Relaxed surfaces of Fe3Al2Ni18B6 (R-3m)

Miller indices refer to the conventional cell with roughly a = 7.4 Å, c = 18.1 Å. A slab's termination, or an adsorbate's site, needn't be the most stable one. Unless it was free, the lattice is the bulk crystal's, which may come from another functional.

A (0001) slab (4 Al, 12 B, 6 Fe and 36 Ni atoms, net moment 18.5 μB), relaxed in RPBE:
58
Lattice="7.4907 0 0 -3.7453 6.4871 0 0 0 24.9141" pbc="T T F"
Ni 0 1.979 7.165
Ni -2.032 5.498 7.165
Ni 2.032 5.498 7.165
Ni 3.745 0.673 7.315
Ni 2.455 2.907 7.315
Ni 5.036 2.907 7.315
B 1.745 1.007 7.717
B 5.746 1.007 7.717
B 3.745 4.472 7.717
Al 0 4.325 7.908
Fe 0 0 8.565
Ni -1.218 2.166 9.405
Ni 1.218 2.166 9.405
Fe 3.745 2.162 9.355
Ni -2.479 4.349 9.405
Ni 2.479 4.349 9.405
Ni -1.261 6.459 9.405
Ni 1.261 6.459 9.405
Fe 0 4.325 10.324
Al 0 0 11.041
B -1.708 3.339 11.066
B 1.708 3.339 11.066
B 0 6.297 11.066
Ni 2.482 1.433 11.467
Ni 5.008 1.433 11.467
Ni 3.745 3.621 11.467
Ni 0 2.303 11.75
Ni -1.751 5.336 11.75
Ni 1.751 5.336 11.75
Ni -1.751 3.314 13.164
Ni 1.751 3.314 13.164
Ni 0 6.347 13.164
Ni 1.263 0.729 13.447
Ni 6.228 0.729 13.447
Ni 3.745 5.029 13.447
B 0 2.353 13.848
B -1.708 5.311 13.848
B 1.708 5.311 13.848
Al 3.745 2.162 13.873
Fe 0 4.325 14.59
Ni -1.261 2.19 15.509
Ni 1.261 2.19 15.509
Ni -2.479 4.3 15.509
Ni 2.479 4.3 15.509
Ni -1.218 6.484 15.509
Ni 1.218 6.484 15.509
Fe 0 0 15.56
Fe 3.745 2.162 16.349
Al 0 4.325 17.006
B 2 1.155 17.198
B 5.49 1.155 17.198
B 3.745 4.177 17.198
Ni 0 1.49 17.599
Ni -2.455 5.742 17.599
Ni 2.455 5.742 17.599
Ni 3.745 0.184 17.749
Ni 2.032 3.152 17.749
Ni 5.459 3.152 17.749

A (0001) slab with H added as an adsorbate (4 Al, 12 B, 6 Fe, 1 H and 36 Ni atoms, net moment 18.5 μB), relaxed in RPBE with the first 39 atoms held:
59
Lattice="7.4907 0 0 -3.7453 6.4871 0 0 0 24.9141" pbc="T T F"
Ni 0 1.979 5.915
Ni -2.032 5.498 5.915
Ni 2.032 5.498 5.915
Ni 3.745 0.673 6.065
Ni 2.455 2.907 6.065
Ni 5.036 2.907 6.065
B 1.745 1.007 6.467
B 5.746 1.007 6.467
B 3.745 4.472 6.467
Al 0 4.325 6.658
Fe 0 0 7.315
Fe 3.745 2.162 8.105
Ni -1.218 2.166 8.155
Ni 1.218 2.166 8.155
Ni -2.479 4.349 8.155
Ni 2.479 4.349 8.155
Ni -1.261 6.459 8.155
Ni 1.261 6.459 8.155
Fe 0 4.325 9.074
Al 0 0 9.791
B -1.708 3.339 9.816
B 1.708 3.339 9.816
B 0 6.297 9.816
Ni 2.482 1.433 10.217
Ni 5.008 1.433 10.217
Ni 3.745 3.621 10.217
Ni 0 2.303 10.5
Ni -1.751 5.336 10.5
Ni 1.751 5.336 10.5
Ni -1.751 3.314 11.914
Ni 1.751 3.314 11.914
Ni 0 6.347 11.914
Ni 1.263 0.729 12.197
Ni 6.228 0.729 12.197
Ni 3.745 5.029 12.197
Al 3.745 2.162 12.623
B 0 2.353 12.598
B -1.708 5.311 12.598
B 1.708 5.311 12.598
Fe 0 4.325 13.347
Fe 0 0 14.287
Ni -1.259 2.191 14.264
Ni 1.259 2.191 14.264
Ni -2.477 4.302 14.264
Ni 2.477 4.302 14.264
Ni -1.219 6.482 14.264
Ni 1.219 6.482 14.264
Fe 3.745 2.162 15.084
Al 0 4.325 15.764
B 2.007 1.159 15.933
B 5.483 1.159 15.933
B 3.745 4.169 15.933
Ni 0 1.462 16.391
Ni -2.479 5.756 16.391
Ni 2.479 5.756 16.391
Ni 3.745 0.185 16.492
Ni 2.032 3.151 16.492
Ni 5.458 3.151 16.492
H 0 0 17.306

A (0001) slab with H added as an adsorbate (4 Al, 12 B, 6 Fe, 1 H and 36 Ni atoms, net moment 18.6 μB), relaxed in RPBE with the first 39 atoms held:
59
Lattice="7.4907 0 0 -3.7453 6.4871 0 0 0 24.9141" pbc="T T F"
Ni 0 1.979 5.915
Ni -2.032 5.498 5.915
Ni 2.032 5.498 5.915
Ni 3.745 0.673 6.065
Ni 2.455 2.907 6.065
Ni 5.036 2.907 6.065
B 1.745 1.007 6.467
B 5.746 1.007 6.467
B 3.745 4.472 6.467
Al 0 4.325 6.658
Fe 0 0 7.315
Fe 3.745 2.162 8.105
Ni -1.218 2.166 8.155
Ni 1.218 2.166 8.155
Ni -2.479 4.349 8.155
Ni 2.479 4.349 8.155
Ni -1.261 6.459 8.155
Ni 1.261 6.459 8.155
Fe 0 4.325 9.074
Al 0 0 9.791
B -1.708 3.339 9.816
B 1.708 3.339 9.816
B 0 6.297 9.816
Ni 2.482 1.433 10.217
Ni 5.008 1.433 10.217
Ni 3.745 3.621 10.217
Ni 0 2.303 10.5
Ni -1.751 5.336 10.5
Ni 1.751 5.336 10.5
Ni -1.751 3.314 11.914
Ni 1.751 3.314 11.914
Ni 0 6.347 11.914
Ni 1.263 0.729 12.197
Ni 6.228 0.729 12.197
Ni 3.745 5.029 12.197
Al 3.745 2.162 12.623
B 0 2.353 12.598
B -1.708 5.311 12.598
B 1.708 5.311 12.598
Fe -0.003 4.324 13.356
Ni 6.212 2.189 14.229
Fe -0.003 0.021 14.324
Ni 2.525 0.012 14.261
Ni 4.957 0.002 14.256
Ni 1.262 2.202 14.257
Ni -2.471 4.314 14.268
Ni 2.477 4.31 14.27
Fe 3.748 2.184 15.091
Al 0.019 4.399 15.767
B 1.972 1.171 15.936
B 5.499 1.161 15.92
B 3.764 4.187 15.956
Ni -0.012 1.527 16.421
Ni 2.437 5.743 16.352
Ni -2.454 5.766 16.352
Ni 3.739 0.245 16.515
Ni 2.058 3.161 16.51
Ni 5.512 3.161 16.495
H -0.47 2.969 17.213

A (0001) slab with H added as an adsorbate (4 Al, 12 B, 6 Fe, 1 H and 36 Ni atoms, net moment 18.3 μB), relaxed in RPBE with the first 39 atoms held:
59
Lattice="7.4907 0 0 -3.7453 6.4871 0 0 0 24.9141" pbc="T T F"
Ni 0 1.979 5.915
Ni -2.032 5.498 5.915
Ni 2.032 5.498 5.915
Ni 3.745 0.673 6.065
Ni 2.455 2.907 6.065
Ni 5.036 2.907 6.065
B 1.745 1.007 6.467
B 5.746 1.007 6.467
B 3.745 4.472 6.467
Al 0 4.325 6.658
Fe 0 0 7.315
Fe 3.745 2.162 8.105
Ni -1.218 2.166 8.155
Ni 1.218 2.166 8.155
Ni -2.479 4.349 8.155
Ni 2.479 4.349 8.155
Ni -1.261 6.459 8.155
Ni 1.261 6.459 8.155
Fe 0 4.325 9.074
Al 0 0 9.791
B -1.708 3.339 9.816
B 1.708 3.339 9.816
B 0 6.297 9.816
Ni 2.482 1.433 10.217
Ni 5.008 1.433 10.217
Ni 3.745 3.621 10.217
Ni 0 2.303 10.5
Ni -1.751 5.336 10.5
Ni 1.751 5.336 10.5
Ni -1.751 3.314 11.914
Ni 1.751 3.314 11.914
Ni 0 6.347 11.914
Ni 1.263 0.729 12.197
Ni 6.228 0.729 12.197
Ni 3.745 5.029 12.197
Al 3.745 2.162 12.623
B 0 2.353 12.598
B -1.708 5.311 12.598
B 1.708 5.311 12.598
Fe -0.001 4.325 13.329
Ni 2.538 0.006 14.234
Ni 5.009 4.286 14.234
Ni -1.244 2.191 14.276
Ni 1.28 2.183 14.258
Ni 2.494 4.287 14.258
Fe -3.729 6.478 14.308
Ni 1.226 6.469 14.276
Fe 3.789 2.137 15.123
Al 0.161 4.232 15.703
B 2.014 1.134 15.93
B 3.77 4.176 15.93
B 5.47 1.167 15.996
Ni 0.007 1.494 16.342
Ni 2.455 5.734 16.342
Ni -2.489 5.762 16.405
Ni 3.714 0.077 16.498
Ni 2.117 3.102 16.547
Ni 5.536 3.233 16.498
H -1.14 4.983 17.057

A (0001) slab with OH added as an adsorbate (4 Al, 12 B, 6 Fe, 1 H, 36 Ni and 1 O atoms, net moment 18.6 μB), relaxed in RPBE with the first 39 atoms held:
60
Lattice="7.4907 0 0 -3.7453 6.4871 0 0 0 24.9141" pbc="T T F"
Ni 0 1.979 5.915
Ni -2.032 5.498 5.915
Ni 2.032 5.498 5.915
Ni 3.745 0.673 6.065
Ni 2.455 2.907 6.065
Ni 5.036 2.907 6.065
B 1.745 1.007 6.467
B 5.746 1.007 6.467
B 3.745 4.472 6.467
Al 0 4.325 6.658
Fe 0 0 7.315
Fe 3.745 2.162 8.105
Ni -1.218 2.166 8.155
Ni 1.218 2.166 8.155
Ni -2.479 4.349 8.155
Ni 2.479 4.349 8.155
Ni -1.261 6.459 8.155
Ni 1.261 6.459 8.155
Fe 0 4.325 9.074
Al 0 0 9.791
B -1.708 3.339 9.816
B 1.708 3.339 9.816
B 0 6.297 9.816
Ni 2.482 1.433 10.217
Ni 5.008 1.433 10.217
Ni 3.745 3.621 10.217
Ni 0 2.303 10.5
Ni -1.751 5.336 10.5
Ni 1.751 5.336 10.5
Ni -1.751 3.314 11.914
Ni 1.751 3.314 11.914
Ni 0 6.347 11.914
Ni 1.263 0.729 12.197
Ni 6.228 0.729 12.197
Ni 3.745 5.029 12.197
Al 3.745 2.162 12.623
B 0 2.353 12.598
B -1.708 5.311 12.598
B 1.708 5.311 12.598
Fe 0 4.323 13.376
Fe 0 0.023 14.311
Ni 2.532 0.016 14.262
Ni 4.959 0.016 14.262
Ni -1.263 2.206 14.257
Ni 1.263 2.206 14.257
Ni -2.469 4.318 14.269
Ni 2.469 4.318 14.269
Fe 3.746 2.215 15.073
Al 0.001 4.584 15.763
B 1.98 1.162 15.906
B 5.511 1.162 15.907
B 3.745 4.173 15.962
Ni -2.45 5.745 16.348
Ni 2.451 5.746 16.349
Ni 0 1.408 16.398
Ni 2.048 3.152 16.519
Ni 5.443 3.153 16.519
Ni 3.746 0.375 16.578
O 0.002 3.498 17.358
H 0.002 3.93 18.231

A (0001) slab with OH added as an adsorbate (4 Al, 12 B, 6 Fe, 1 H, 36 Ni and 1 O atoms, net moment 18.8 μB), relaxed in RPBE with the first 39 atoms held:
60
Lattice="7.4907 0 0 -3.7453 6.4871 0 0 0 24.9141" pbc="T T F"
Ni 0 1.979 5.915
Ni -2.032 5.498 5.915
Ni 2.032 5.498 5.915
Ni 3.745 0.673 6.065
Ni 2.455 2.907 6.065
Ni 5.036 2.907 6.065
B 1.745 1.007 6.467
B 5.746 1.007 6.467
B 3.745 4.472 6.467
Al 0 4.325 6.658
Fe 0 0 7.315
Fe 3.745 2.162 8.105
Ni -1.218 2.166 8.155
Ni 1.218 2.166 8.155
Ni -2.479 4.349 8.155
Ni 2.479 4.349 8.155
Ni -1.261 6.459 8.155
Ni 1.261 6.459 8.155
Fe 0 4.325 9.074
Al 0 0 9.791
B -1.708 3.339 9.816
B 1.708 3.339 9.816
B 0 6.297 9.816
Ni 2.482 1.433 10.217
Ni 5.008 1.433 10.217
Ni 3.745 3.621 10.217
Ni 0 2.303 10.5
Ni -1.751 5.336 10.5
Ni 1.751 5.336 10.5
Ni -1.751 3.314 11.914
Ni 1.751 3.314 11.914
Ni 0 6.347 11.914
Ni 1.263 0.729 12.197
Ni 6.228 0.729 12.197
Ni 3.745 5.029 12.197
Al 3.745 2.162 12.623
B 0 2.353 12.598
B -1.708 5.311 12.598
B 1.708 5.311 12.598
Fe 0.004 4.323 13.398
Fe 7.485 0.003 14.299
Ni -1.258 2.201 14.282
Ni 1.253 2.202 14.265
Ni -2.48 4.298 14.262
Ni 2.465 4.301 14.265
Ni -1.217 6.486 14.262
Ni 1.21 6.477 14.282
Fe 3.727 2.173 15.031
Al -0.203 4.442 15.813
B 5.513 1.142 15.922
B 1.983 1.155 15.917
B 3.736 4.192 15.917
Ni 0.007 1.443 16.345
Ni 2.499 5.759 16.345
Ni -2.445 5.737 16.351
Ni 3.732 0.352 16.555
Ni 2.134 3.093 16.576
Ni 5.307 3.079 16.555
O 0.574 3.994 17.458
H 0.307 4.147 18.377
